Relaxed structures: Mo(110) on ThO2(111) (fluorite structure)

The metal film is strained to fit the substrate, and the learned potential PET-MAD placed it. DFT then relaxed the substrate's upper half and the film's two nearest planes, with the rest of the film rigid.

The substrate's slab alone (24 O and 12 Th atoms), relaxed in r2SCAN+rVV10:
36
Lattice="5.9258 3.4213 0 -3.9505 6.8425 0 0 0 27.8629" pbc="T T F"
O -0.001 2.281 5.5
O 3.949 2.281 5.5
O -1.977 5.703 5.5
O 1.974 5.703 5.5
Th 1.973 1.142 6.263
Th -0.002 4.563 6.263
Th 3.948 4.563 6.263
Th 1.973 7.984 6.263
O 1.974 3.421 7.082
O 5.925 3.421 7.082
O -0.001 6.842 7.082
O 3.949 6.842 7.082
O 1.975 1.14 8.637
O 0 4.561 8.637
O 3.95 4.561 8.637
O 1.975 7.982 8.637
Th 0 0 9.46
Th -1.975 3.421 9.46
Th 1.975 3.421 9.46
Th 0 6.842 9.46
O 0 2.28 10.284
O 3.951 2.28 10.284
O -1.975 5.702 10.284
O 1.976 5.702 10.284
O 0.001 0.001 11.839
O -1.974 3.422 11.839
O 1.976 3.422 11.839
O 0.001 6.843 11.839
Th 0 2.282 12.657
Th 3.951 2.282 12.657
Th -1.975 5.703 12.657
Th 1.975 5.703 12.657
O 1.976 1.141 13.42
O 0.001 4.563 13.42
O 3.952 4.563 13.42
O 1.976 7.984 13.42

The strained film alone (32 Mo atoms), relaxed in r2SCAN+rVV10:
32
Lattice="5.9258 3.4213 0 -3.9505 6.8425 0 0 0 27.8629" pbc="T T F"
Mo 1.104 2.525 15.722
Mo 3.82 2.953 15.722
Mo -1.118 4.663 15.722
Mo 1.598 5.091 15.722
Mo 4.314 5.519 15.722
Mo -3.341 6.802 15.722
Mo -0.625 7.229 15.722
Mo 2.091 7.657 15.722
Mo -0.502 1.03 17.888
Mo 2.214 1.457 17.888
Mo -0.008 3.595 17.888
Mo 2.708 4.023 17.888
Mo -2.23 5.734 17.888
Mo 0.485 6.161 17.888
Mo 3.201 6.589 17.888
Mo 0.979 8.727 17.888
Mo 1.104 2.528 20.14
Mo 3.82 2.956 20.14
Mo -1.118 4.667 20.14
Mo 1.598 5.094 20.14
Mo 4.314 5.522 20.14
Mo -3.34 6.805 20.14
Mo -0.624 7.233 20.14
Mo 2.091 7.66 20.14
Mo -0.501 1.032 22.362
Mo 2.215 1.459 22.362
Mo -0.007 3.598 22.362
Mo 2.709 4.025 22.362
Mo -2.229 5.736 22.362
Mo 0.487 6.164 22.362
Mo 3.203 6.591 22.362
Mo 0.98 8.729 22.362
